Relaxed structures from a DFT study of interstitial H in amorphous In-Ga-Zn oxide (In:Ga:Zn = 3:2:1)

They can include metastable forms and reference structures, such as a clean host or a free molecule. Learned potentials proposed many of the starting structures, and made any amorphous part.

A periodic cell (Ga24HIn36O102Zn12, charge +1), relaxed in r2SCAN:
175
Lattice="13.0718 0 0 0 13.0718 0 0 0 13.0718" pbc="T T T"
In 2.211 12.665 0.242
O 9.006 1.534 0.321
O 3.596 2.693 0.284
O 2.304 10.555 0.334
In 12.597 2.651 0.39
O 9.464 6.652 0.365
Ga 5.911 8.917 0.449
O 4.429 13.012 0.361
O 10.993 3.898 0.467
Ga 11.069 5.726 0.522
Zn 9.704 8.548 0.608
O 7.784 9.196 0.693
Zn 9.152 3.423 0.759
O 6.521 6.154 0.858
Ga 4.817 1.599 1.153
Ga 2.318 3.687 1.19
Ga 1.147 9.381 1.155
O 11.741 0.909 1.252
O 3.012 5.49 1.28
Ga 5.539 11.844 1.337
O 7.295 12.329 1.402
O 1.18 7.625 1.749
O 12.753 10.533 1.708
O 1.962 0.153 2.249
O 0.576 3.236 2.158
O 11.614 6.048 2.245
O 5.575 8.828 2.273
O 8.592 4.007 2.525
O 9.827 9.021 2.547
O 4.367 11.298 2.573
In 7.151 5.482 2.722
O 5.128 1.173 2.904
O 3.003 3.335 2.947
In 7.633 9.085 3.028
O 2.093 9.718 3.028
Ga 11.436 0.658 3.055
O 10.31 12.292 3.058
Zn 8.33 12.674 3.059
Ga 4.034 9.473 3.165
In 11.241 10.379 3.239
In 1.167 11.635 3.329
In 12.561 4.598 3.45
In 3.33 5.468 3.429
O 8.276 7.016 3.47
In 1.461 1.863 3.645
O 11.035 2.421 3.615
O 5.436 4.876 3.685
In 10.475 7.175 3.667
Ga 9.245 2.873 3.783
O 8.173 1.376 3.897
O 3.486 7.564 3.86
In 1.107 7.899 3.869
O 7.642 11.048 3.872
O 12.992 0.472 4.06
O 1.25 5.772 4.106
O 12.138 8.512 4.109
In 4.256 12.518 4.2
In 4.57 2.719 4.275
O 12.652 11.115 4.636
H 3.944 7.508 4.749
O 3.11 1.275 4.847
O 11.227 5.461 4.82
O 4.427 10.062 4.855
O 0.281 3.249 5.053
O 7.246 8.853 5.178
O 2.361 11.74 5.16
O 3.488 4.517 5.415
Zn 8.027 7.179 5.621
Ga 7.875 10.599 5.641
O 9.44 3.129 5.652
In 11.505 2.442 5.836
O 9.899 7.543 5.834
In 7.592 1.668 5.874
O 5.852 2.898 5.89
Zn 12.607 9.568 5.9
Zn 2.766 9.923 5.897
Ga 12.711 12.588 5.917
In 1.477 4.758 6.027
In 5.488 5.129 5.974
O 1.342 8.61 5.979
O 11.062 0.4 6.13
O 7.503 5.457 6.133
O 4.881 7.184 6.134
Zn 5.521 9.091 6.095
O 9.616 10.448 6.212
O 4.969 12.852 6.16
O 7.876 12.665 6.347
Ga 11.335 6.405 6.424
In 2.839 0.108 6.673
O 0.812 0.708 6.757
O 13.03 5.747 7.068
O 11.932 8.197 7.195
O 12.526 11.172 7.17
In 8.752 4.361 7.325
O 6.672 10.46 7.26
In 9.853 12.224 7.284
Ga 6.26 12.266 7.295
O 3.897 9.259 7.477
In 9.978 8.861 7.641
O 8.032 2.441 7.772
O 10.41 5.521 7.815
Ga 4.174 7.302 7.844
O 11.929 2.702 7.931
O 1.999 3.978 7.894
In 0.713 7.654 7.927
O 4.886 5.301 8.096
O 3.131 1.518 8.197
In 0.911 2.179 8.259
In 3.993 3.384 8.347
O 8.11 8.111 8.307
O 2.514 6.769 8.392
O 2.971 11.978 8.47
O 6.546 0.039 8.887
Ga 3.683 10.354 8.938
O 10.358 10.633 8.873
O 9.381 0.22 9
In 11.937 4.747 9.027
Ga 12.188 11.109 8.969
Ga 6.977 1.816 9.121
O 8.092 4.993 9.334
In 6.746 9.295 9.306
O 5.229 7.66 9.403
In 10.843 1.536 9.549
O 5.719 3.096 9.47
O 12.22 12.879 9.556
O 0.041 6.534 9.689
Zn 8.892 6.854 9.664
Ga 3.006 0.312 9.761
In 6.132 5.704 9.805
O 10.436 7.948 9.829
In 1.882 5.358 9.861
O 13.003 9.769 9.911
O 5.27 10.675 9.851
Zn 8.072 12.262 9.949
O 10.443 3.544 10.025
O 1.347 1.198 10.099
O 0.399 3.718 10.07
O 2.724 9.29 10.063
O 3.047 3.566 10.463
Ga 8.764 3.817 10.645
Zn 9.858 9.694 10.594
O 4.499 0.927 10.685
O 7.992 2.113 10.686
O 8.061 10.404 10.677
Zn 3.779 7.973 10.883
O 7.471 6.99 11.06
In 12.189 7.991 11.058
Ga 13.062 0.303 11.179
O 2.81 12.093 11.231
Ga 1.548 2.826 11.315
In 1.498 10.317 11.363
In 5.039 12.104 11.417
In 4.824 2.871 11.466
O 5.419 4.877 11.554
O 2.724 6.38 11.558
O 11.498 1.321 11.653
O 7.161 12.745 11.664
O 0.161 11.851 12.175
O 8.373 4.386 12.314
O 10.833 9.295 12.283
Ga 7.533 1.331 12.353
O 12.289 6.319 12.389
O 0.715 8.621 12.406
O 1.049 1.41 12.543
O 4.767 7.957 12.541
Ga 7.862 6.135 12.626
O 1.166 4.079 12.777
In 8.02 11.141 12.834
O 10.029 11.849 12.805
O 5.721 10.685 12.92
Ga 10.481 0.515 13.041
In 4.538 5.964 13.014
Zn 11.764 10.862 13.042
O 6.145 2.234 13.07
In 1.203 6.503 13.057

A periodic cell (Ga24HIn36O102Zn12, charge +1), relaxed in HSE06:
175
Lattice="13.0718 0 0 0 13.0718 0 0 0 13.0718" pbc="T T T"
In 2.193 12.666 0.246
O 8.998 1.539 0.288
O 3.587 2.696 0.284
O 9.479 6.644 0.347
O 2.295 10.568 0.339
In 12.601 2.653 0.416
O 11.009 3.903 0.448
O 4.417 13.009 0.377
Ga 11.087 5.729 0.507
Ga 5.915 8.94 0.454
Zn 9.697 8.543 0.595
O 7.784 9.218 0.69
Zn 9.17 3.419 0.757
O 6.539 6.099 0.867
Ga 4.807 1.603 1.144
O 11.716 0.925 1.248
Ga 2.322 3.702 1.189
Ga 1.144 9.392 1.158
O 3.039 5.491 1.284
Ga 5.539 11.85 1.342
O 7.296 12.31 1.415
O 1.193 7.637 1.747
O 12.752 10.53 1.707
O 0.571 3.239 2.171
O 11.622 6.041 2.232
O 1.951 0.135 2.252
O 5.586 8.845 2.274
O 8.591 3.982 2.533
O 9.841 9.008 2.547
O 4.408 11.31 2.615
In 7.161 5.458 2.732
O 5.104 1.201 2.899
O 2.989 3.345 2.947
In 7.645 9.07 3.029
O 2.103 9.721 3.027
Ga 11.445 0.637 3.05
O 10.331 12.268 3.058
Zn 8.345 12.648 3.074
Ga 4.044 9.483 3.174
In 11.259 10.364 3.227
In 1.176 11.626 3.348
In 3.34 5.469 3.427
In 12.579 4.62 3.45
O 8.287 7.001 3.452
In 1.448 1.86 3.639
O 11.025 2.378 3.635
O 5.439 4.892 3.69
In 10.492 7.179 3.65
Ga 9.248 2.85 3.79
O 8.175 1.361 3.907
O 3.488 7.551 3.853
In 1.121 7.894 3.861
O 7.684 11.009 3.882
O 12.998 0.463 4.059
O 1.26 5.771 4.102
O 12.155 8.508 4.094
In 4.228 12.575 4.182
In 4.553 2.738 4.269
O 12.656 11.11 4.633
H 3.927 7.503 4.744
O 3.094 1.294 4.843
O 11.234 5.485 4.79
O 4.415 10.016 4.87
O 0.261 3.244 5.041
O 7.244 8.824 5.174
O 2.38 11.748 5.159
O 3.488 4.517 5.406
Zn 8.051 7.152 5.593
Ga 7.87 10.555 5.648
O 9.451 3.119 5.657
In 11.503 2.409 5.834
O 5.862 2.906 5.84
O 9.908 7.545 5.837
In 7.579 1.678 5.864
Zn 12.629 9.554 5.899
Zn 2.771 9.916 5.91
Ga 12.728 12.565 5.935
In 1.479 4.719 6.005
In 5.48 5.123 5.989
O 1.353 8.585 5.964
Zn 5.516 9.056 6.091
O 4.958 12.857 6.135
O 11.085 0.372 6.169
O 7.49 5.454 6.15
O 4.86 7.164 6.16
O 9.597 10.448 6.248
O 7.869 12.689 6.342
Ga 11.331 6.395 6.409
In 2.851 0.112 6.678
O 0.83 0.698 6.752
O 13.038 5.731 7.022
O 11.94 8.18 7.191
O 6.659 10.471 7.238
O 12.622 11.143 7.178
In 8.745 4.358 7.322
In 9.816 12.232 7.283
Ga 6.255 12.277 7.266
O 3.888 9.254 7.506
In 9.996 8.859 7.651
O 7.99 2.46 7.755
O 10.43 5.473 7.781
O 11.948 2.679 7.925
O 1.975 3.961 7.879
Ga 4.17 7.301 7.87
In 0.717 7.584 7.869
O 4.884 5.291 8.111
O 3.132 1.525 8.2
In 0.917 2.161 8.25
O 8.121 8.159 8.336
In 3.948 3.407 8.394
O 2.512 6.769 8.434
O 2.992 11.992 8.477
O 6.537 0.052 8.857
O 10.389 10.643 8.851
O 9.384 0.219 9.001
In 11.934 4.722 9.011
Ga 3.684 10.363 8.954
Ga 12.21 11.115 8.958
Ga 6.944 1.829 9.105
O 8.089 5.002 9.33
In 6.742 9.325 9.3
O 5.243 7.661 9.412
In 10.854 1.518 9.537
O 5.683 3.09 9.477
O 12.239 12.885 9.546
O 0.016 6.532 9.658
Zn 8.869 6.89 9.692
Ga 3.004 0.323 9.766
In 6.13 5.702 9.815
O 10.438 7.959 9.826
In 1.85 5.385 9.901
O 5.277 10.692 9.857
O 10.431 3.519 9.987
O 12.99 9.807 9.965
Zn 8.043 12.29 9.95
O 1.344 1.219 10.101
O 0.394 3.75 10.08
O 2.751 9.324 10.113
O 3.024 3.586 10.474
Ga 8.763 3.809 10.622
Zn 9.869 9.721 10.579
O 4.49 0.93 10.698
O 7.962 2.121 10.665
O 8.065 10.424 10.671
Zn 3.791 7.979 10.903
In 12.192 8.007 11.044
O 7.463 6.96 11.081
Ga 13.06 0.312 11.178
O 2.8 12.111 11.243
Ga 1.525 2.843 11.321
In 1.493 10.33 11.379
In 5.02 12.111 11.429
In 4.803 2.877 11.47
O 5.383 4.882 11.546
O 11.486 1.306 11.634
O 2.706 6.398 11.575
O 7.142 12.753 11.673
O 0.167 11.874 12.189
Ga 7.52 1.35 12.332
O 8.392 4.37 12.297
O 10.829 9.3 12.274
O 12.305 6.344 12.384
O 0.706 8.638 12.414
O 1.03 1.426 12.541
Ga 7.874 6.106 12.636
O 4.791 7.947 12.56
O 1.16 4.083 12.794
In 8.017 11.16 12.834
O 10.02 11.857 12.81
O 5.711 10.698 12.923
Ga 10.473 0.522 13.025
In 4.56 5.966 13.032
Zn 11.763 10.864 13.03
O 6.126 2.232 13.056
In 1.202 6.537 13.061

A periodic cell (Ga24In36O102Zn12), relaxed in r2SCAN:
174
Lattice="13.0718 0 0 0 13.0718 0 0 0 13.0718" pbc="T T T"
O 6.144 2.214 0.004
In 2.206 12.665 0.238
O 9.004 1.524 0.336
O 3.602 2.698 0.321
O 2.272 10.561 0.307
In 12.617 2.655 0.409
O 10.998 3.887 0.434
O 9.476 6.643 0.359
O 4.425 12.999 0.362
Ga 11.08 5.716 0.519
Ga 5.931 8.906 0.455
Zn 9.714 8.539 0.604
O 7.804 9.195 0.663
Zn 9.164 3.415 0.768
O 6.531 6.143 0.874
O 11.742 0.91 1.245
Ga 4.818 1.58 1.169
Ga 2.336 3.721 1.228
Ga 1.108 9.413 1.164
O 2.999 5.521 1.287
Ga 5.515 11.806 1.342
O 7.273 12.309 1.405
O 1.025 7.651 1.718
O 12.7 10.565 1.665
O 1.943 0.191 2.229
O 0.579 3.249 2.173
O 11.583 6.015 2.255
O 5.628 8.842 2.277
O 8.598 3.998 2.528
O 9.831 9.025 2.541
O 4.326 11.249 2.552
In 7.166 5.482 2.745
O 5.123 1.165 2.919
Ga 11.437 0.657 3.05
O 2.999 3.399 2.988
In 7.651 9.09 3.029
O 2.014 9.79 2.984
O 10.304 12.297 3.051
Zn 8.321 12.676 3.055
Ga 4 9.36 3.174
In 11.252 10.379 3.225
In 1.17 11.68 3.339
In 12.593 4.625 3.471
In 3.388 5.6 3.48
O 8.3 7.016 3.468
O 11.036 2.416 3.611
In 1.474 1.888 3.654
O 5.458 4.875 3.704
In 10.49 7.18 3.679
O 3.34 7.648 3.658
Ga 9.249 2.868 3.791
In 1.169 7.912 3.842
O 8.168 1.377 3.901
O 7.635 11.059 3.88
O 12.996 0.489 4.059
O 1.249 5.775 4.133
O 12.154 8.517 4.104
In 4.277 12.445 4.209
In 4.559 2.735 4.277
O 12.643 11.133 4.63
O 3.115 1.265 4.841
O 11.238 5.461 4.838
O 4.434 10.089 4.83
O 0.295 3.253 5.072
O 7.275 8.851 5.166
O 2.363 11.731 5.17
O 3.514 4.556 5.44
Zn 8.018 7.165 5.63
Ga 7.867 10.596 5.645
O 9.451 3.115 5.658
In 11.517 2.449 5.829
O 9.897 7.537 5.841
In 7.584 1.666 5.878
O 5.84 2.883 5.906
Zn 12.605 9.565 5.881
Zn 2.783 9.89 5.88
Ga 12.701 12.594 5.913
In 1.502 4.781 6.038
In 5.512 5.124 6.01
O 1.328 8.634 6.007
Zn 5.503 9.034 6.008
O 11.057 0.414 6.121
O 7.548 5.408 6.084
O 9.61 10.446 6.213
O 4.976 12.846 6.163
O 5.089 7.164 6.285
Ga 11.348 6.413 6.435
O 7.878 12.668 6.354
In 2.842 0.106 6.662
O 0.811 0.698 6.759
O 13.038 5.745 7.09
O 11.933 8.195 7.196
O 12.462 11.18 7.157
In 8.774 4.354 7.33
O 6.67 10.454 7.252
In 9.866 12.219 7.275
Ga 6.264 12.259 7.301
O 3.901 9.252 7.472
In 9.979 8.857 7.636
O 8.035 2.44 7.777
O 10.418 5.526 7.824
O 11.934 2.704 7.93
O 2.01 3.968 7.899
Ga 4.202 7.312 7.87
In 0.728 7.678 7.932
O 4.893 5.261 8.146
O 3.137 1.508 8.195
In 0.915 2.18 8.25
O 8.114 8.105 8.311
In 4.007 3.362 8.366
O 2.529 6.761 8.371
O 2.954 11.975 8.464
O 6.549 0.035 8.892
Ga 3.675 10.353 8.923
O 10.346 10.625 8.882
O 9.383 0.214 8.991
In 11.956 4.757 9.023
Ga 12.176 11.108 8.964
Ga 6.995 1.807 9.133
O 8.091 4.984 9.336
In 6.731 9.303 9.268
O 5.233 7.661 9.446
In 10.839 1.54 9.537
O 5.731 3.068 9.507
O 12.218 12.883 9.535
O 0.059 6.545 9.687
Zn 8.888 6.848 9.667
Ga 2.998 0.306 9.758
In 6.131 5.697 9.834
O 10.436 7.936 9.826
O 5.263 10.687 9.832
In 1.899 5.363 9.852
O 13.015 9.757 9.864
Zn 8.079 12.252 9.943
O 10.448 3.55 10.013
O 1.343 1.205 10.09
O 0.407 3.732 10.076
O 2.73 9.287 10.059
O 3.051 3.56 10.473
Ga 8.775 3.815 10.649
Zn 9.835 9.675 10.588
O 4.484 0.922 10.694
O 8.025 2.099 10.691
O 8.045 10.398 10.661
Zn 3.783 7.983 10.904
O 7.481 6.967 11.074
In 12.19 7.987 11.05
Ga 13.056 0.31 11.163
O 2.802 12.091 11.223
Ga 1.546 2.835 11.323
In 1.488 10.318 11.343
In 5.033 12.099 11.415
In 4.817 2.862 11.489
O 11.489 1.319 11.637
O 5.417 4.868 11.582
O 2.728 6.382 11.554
O 7.158 12.744 11.656
O 0.137 11.846 12.134
O 8.372 4.369 12.32
O 10.823 9.291 12.266
Ga 7.538 1.326 12.355
O 12.292 6.31 12.38
O 0.709 8.627 12.369
O 1.042 1.404 12.532
Ga 7.868 6.119 12.642
O 4.77 7.952 12.56
O 1.179 4.07 12.793
In 8.009 11.14 12.827
O 10.012 11.861 12.777
O 5.718 10.672 12.907
Ga 10.484 0.52 13.03
In 4.539 5.962 13.039
Zn 11.74 10.869 13.013
In 1.207 6.527 13.055

A periodic cell (Ga24In36O102Zn12), relaxed in HSE06:
174
Lattice="13.0718 0 0 0 13.0718 0 0 0 13.0718" pbc="T T T"
In 2.184 12.665 0.24
O 8.995 1.532 0.304
O 3.593 2.697 0.321
O 9.49 6.637 0.344
O 2.261 10.572 0.311
In 12.623 2.659 0.438
O 11.015 3.892 0.423
O 4.41 12.995 0.377
Ga 11.098 5.72 0.504
Ga 5.936 8.93 0.459
Zn 9.706 8.538 0.588
O 7.806 9.217 0.656
Zn 9.182 3.413 0.767
O 6.551 6.092 0.881
O 11.717 0.928 1.241
Ga 4.807 1.58 1.162
Ga 2.344 3.734 1.228
Ga 1.103 9.424 1.167
O 3.033 5.517 1.292
Ga 5.512 11.812 1.347
O 7.272 12.288 1.421
O 1.042 7.66 1.712
O 12.691 10.554 1.657
O 1.918 0.172 2.227
O 0.575 3.252 2.188
O 11.596 6.011 2.241
O 5.642 8.857 2.278
O 8.599 3.975 2.538
O 9.84 9.012 2.541
O 4.356 11.257 2.586
In 7.177 5.46 2.753
O 5.102 1.181 2.913
Ga 11.447 0.635 3.046
O 2.989 3.4 2.989
In 7.661 9.075 3.03
O 2.017 9.794 2.983
O 10.323 12.273 3.051
Zn 8.334 12.649 3.073
Ga 4.008 9.361 3.182
In 11.267 10.365 3.212
In 1.178 11.672 3.361
In 12.611 4.647 3.471
In 3.401 5.602 3.48
O 8.312 7 3.454
In 1.464 1.879 3.647
O 11.026 2.37 3.633
O 3.341 7.642 3.628
O 5.462 4.896 3.708
In 10.508 7.184 3.659
Ga 9.253 2.845 3.799
In 1.185 7.906 3.829
O 8.171 1.362 3.911
O 7.675 11.019 3.895
O 12.999 0.481 4.061
O 1.262 5.772 4.131
O 12.17 8.513 4.087
In 4.256 12.477 4.204
In 4.542 2.742 4.268
O 12.643 11.127 4.625
O 3.103 1.27 4.833
O 11.244 5.486 4.807
O 4.423 10.06 4.84
O 0.275 3.247 5.059
O 7.264 8.818 5.162
O 2.375 11.737 5.175
O 3.514 4.554 5.43
Zn 8.045 7.138 5.603
O 9.465 3.104 5.666
Ga 7.862 10.546 5.656
In 11.519 2.41 5.828
O 9.906 7.542 5.843
In 7.571 1.678 5.868
O 5.849 2.891 5.851
Zn 12.632 9.547 5.874
Zn 2.786 9.885 5.896
Ga 12.72 12.565 5.935
In 1.504 4.737 6.014
In 5.504 5.114 6.022
O 1.344 8.6 5.986
Zn 5.49 8.994 5.995
O 7.533 5.405 6.108
O 4.965 12.847 6.146
O 11.082 0.379 6.17
O 9.592 10.447 6.248
O 5.055 7.141 6.304
Ga 11.343 6.402 6.418
O 7.869 12.697 6.352
In 2.852 0.113 6.668
O 0.827 0.694 6.752
O 13.045 5.725 7.045
O 11.943 8.177 7.189
O 6.662 10.467 7.236
O 12.588 11.141 7.165
In 8.767 4.349 7.329
In 9.817 12.231 7.277
Ga 6.261 12.271 7.277
O 3.891 9.248 7.501
In 10 8.857 7.645
O 7.991 2.46 7.76
O 10.436 5.482 7.791
O 11.953 2.683 7.925
O 1.986 3.953 7.886
Ga 4.199 7.312 7.898
In 0.734 7.601 7.865
O 3.138 1.517 8.198
In 0.92 2.163 8.242
O 4.895 5.251 8.16
O 8.126 8.154 8.337
In 3.961 3.389 8.417
O 2.531 6.761 8.417
O 2.976 11.991 8.472
O 6.54 0.051 8.867
Ga 3.677 10.363 8.94
O 10.379 10.642 8.852
Ga 12.201 11.118 8.949
O 9.383 0.218 8.995
In 11.954 4.734 9.005
Ga 6.961 1.823 9.119
O 8.09 4.994 9.334
In 6.73 9.333 9.263
In 10.85 1.524 9.525
O 5.693 3.064 9.516
O 5.249 7.664 9.454
O 12.237 12.893 9.523
O 0.035 6.545 9.653
Zn 8.866 6.885 9.69
Ga 2.995 0.319 9.764
In 6.131 5.694 9.844
O 10.439 7.95 9.818
O 5.269 10.704 9.839
In 1.866 5.391 9.893
O 12.994 9.804 9.929
Zn 8.05 12.283 9.949
O 10.438 3.528 9.975
O 1.34 1.227 10.092
O 0.401 3.767 10.089
O 2.756 9.323 10.108
O 3.029 3.582 10.487
Ga 8.775 3.809 10.628
Zn 9.85 9.707 10.569
O 4.475 0.926 10.708
O 7.993 2.111 10.672
O 8.052 10.42 10.653
Zn 3.795 7.99 10.923
In 12.193 8.005 11.033
O 7.475 6.939 11.092
Ga 13.052 0.32 11.161
O 2.791 12.11 11.234
Ga 1.522 2.853 11.33
In 1.48 10.331 11.359
In 5.015 12.107 11.427
In 4.795 2.869 11.496
O 11.474 1.304 11.615
O 5.383 4.874 11.575
O 2.71 6.402 11.571
O 7.14 12.754 11.669
O 0.145 11.874 12.152
Ga 7.524 1.347 12.336
O 8.394 4.356 12.305
O 10.817 9.298 12.254
O 12.305 6.334 12.371
O 0.699 8.641 12.374
O 1.02 1.423 12.529
Ga 7.882 6.094 12.65
O 4.797 7.942 12.576
O 1.174 4.077 12.813
In 8.006 11.16 12.828
O 10.003 11.87 12.783
O 5.708 10.685 12.909
Ga 10.476 0.529 13.015
Zn 11.738 10.872 12.998
O 6.125 2.213 13.066
In 4.563 5.966 13.058
In 1.205 6.559 13.054

A periodic cell (Ga24HIn36O102Zn12, charge +1), relaxed in r2SCAN:
175
Lattice="13.0718 0 0 0 13.0718 0 0 0 13.0718" pbc="T T T"
In 2.212 12.668 0.242
O 9.008 1.563 0.294
O 3.598 2.704 0.27
O 9.471 6.695 0.314
O 2.311 10.559 0.331
In 12.592 2.676 0.376
O 10.975 3.913 0.424
O 4.428 13.02 0.363
Ga 11.056 5.739 0.51
Ga 5.894 8.922 0.47
Zn 9.727 8.579 0.611
Zn 9.127 3.457 0.719
O 7.781 9.196 0.71
O 6.53 6.207 0.818
Ga 4.814 1.611 1.147
O 11.744 0.935 1.249
Ga 2.318 3.696 1.178
Ga 1.158 9.386 1.16
O 3.017 5.504 1.266
Ga 5.544 11.867 1.348
O 7.295 12.379 1.398
O 12.765 10.545 1.721
O 1.171 7.631 1.758
O 0.566 3.256 2.15
O 11.584 6.039 2.242
O 1.964 0.155 2.252
O 5.558 8.808 2.283
O 8.59 4.026 2.495
O 9.84 9.031 2.547
O 4.383 11.3 2.583
In 7.143 5.496 2.679
O 5.114 1.19 2.899
O 2.994 3.348 2.931
Ga 11.441 0.674 3.049
In 7.637 9.077 3.011
O 2.095 9.725 3.028
O 10.312 12.312 3.06
Zn 8.331 12.698 3.067
Ga 4.035 9.477 3.184
In 11.24 10.396 3.248
In 1.165 11.64 3.337
In 3.317 5.481 3.418
O 8.29 7.004 3.442
In 12.547 4.607 3.455
In 1.447 1.876 3.634
O 11.034 2.439 3.609
O 5.433 4.895 3.658
In 10.477 7.187 3.67
Ga 9.243 2.896 3.759
O 7.656 11.05 3.836
O 8.159 1.413 3.869
O 3.473 7.567 3.875
In 1.107 7.91 3.879
O 12.986 0.484 4.066
O 1.235 5.781 4.107
O 12.137 8.522 4.119
In 4.242 12.544 4.186
In 4.547 2.73 4.273
O 12.651 11.124 4.644
O 3.083 1.293 4.842
O 11.223 5.485 4.834
H 3.941 7.511 4.76
O 4.423 10.054 4.872
O 0.27 3.258 5.051
O 7.249 8.834 5.131
O 2.366 11.741 5.166
O 3.476 4.528 5.397
O 9.437 3.144 5.636
Zn 8.016 7.165 5.582
Ga 7.858 10.588 5.602
In 11.5 2.439 5.829
O 9.878 7.559 5.843
In 7.574 1.713 5.85
O 5.83 2.927 5.886
In 5.484 5.146 5.943
Zn 12.603 9.569 5.91
Zn 2.773 9.918 5.916
Ga 12.715 12.583 5.935
In 1.465 4.767 6.027
O 1.336 8.611 5.992
O 7.5 5.46 6.143
O 4.888 7.191 6.13
Zn 5.545 9.108 6.126
O 4.983 12.935 6.116
O 11.073 0.402 6.156
O 9.606 10.48 6.193
O 7.891 12.75 6.321
Ga 11.317 6.43 6.441
In 2.857 0.103 6.674
O 0.826 0.691 6.773
O 13.006 5.742 7.083
O 6.66 10.516 7.108
O 11.908 8.206 7.211
O 12.572 11.158 7.18
Ga 6.271 12.293 7.235
In 8.756 4.358 7.316
In 9.8 12.257 7.275
O 3.907 9.238 7.489
In 9.932 8.898 7.625
O 8.027 2.451 7.771
O 10.383 5.553 7.848
Ga 4.163 7.3 7.833
O 11.924 2.704 7.925
O 1.993 3.966 7.882
In 0.698 7.659 7.936
O 4.866 5.277 8.053
O 3.134 1.511 8.197
In 0.908 2.168 8.264
In 3.996 3.367 8.307
O 2.5 6.758 8.375
O 8.09 8.145 8.354
O 3.116 11.972 8.471
O 6.536 0.02 8.866
O 10.35 10.643 8.868
O 9.35 0.208 9.027
In 11.942 4.739 9.016
Ga 3.788 10.33 8.956
Ga 12.181 11.111 8.963
Ga 6.98 1.795 9.116
O 8.085 4.999 9.337
O 5.172 7.564 9.443
In 10.83 1.524 9.545
O 5.723 3.101 9.453
Zn 8.961 6.799 9.562
O 12.218 12.883 9.554
O 0.046 6.524 9.696
In 6.794 9.005 9.742
Ga 3.042 0.305 9.758
In 1.883 5.343 9.845
In 6.103 5.619 9.76
O 10.447 7.942 9.856
O 12.995 9.778 9.923
O 5.359 10.562 9.93
Zn 8.029 12.199 9.934
O 10.432 3.537 10.007
O 2.735 9.31 10.049
O 1.369 1.18 10.097
O 0.4 3.699 10.064
O 3.056 3.561 10.45
Ga 8.761 3.811 10.641
Zn 9.912 9.7 10.601
O 4.535 0.917 10.685
O 7.969 2.123 10.691
O 8.111 10.378 10.78
Zn 3.715 7.953 10.883
O 7.46 7.098 10.991
In 12.204 7.989 11.069
Ga 13.068 0.311 11.174
O 2.832 12.09 11.228
Ga 1.561 2.821 11.311
In 1.508 10.323 11.355
In 5.048 12.078 11.423
In 4.832 2.866 11.457
O 11.504 1.328 11.646
O 5.442 4.872 11.555
O 2.721 6.358 11.558
O 7.163 12.73 11.66
O 0.181 11.864 12.176
O 8.365 4.46 12.278
O 10.873 9.315 12.3
Ga 7.524 1.315 12.352
O 12.3 6.324 12.4
O 0.749 8.615 12.4
O 1.051 1.42 12.541
O 4.79 7.971 12.501
Ga 7.862 6.218 12.573
O 1.169 4.085 12.766
O 10.045 11.866 12.839
O 5.728 10.691 12.949
In 8.04 11.157 12.873
Ga 10.484 0.538 13.039
In 4.542 5.978 12.992
O 6.149 2.24 13.07
In 1.208 6.503 13.068
Zn 11.784 10.889 13.058
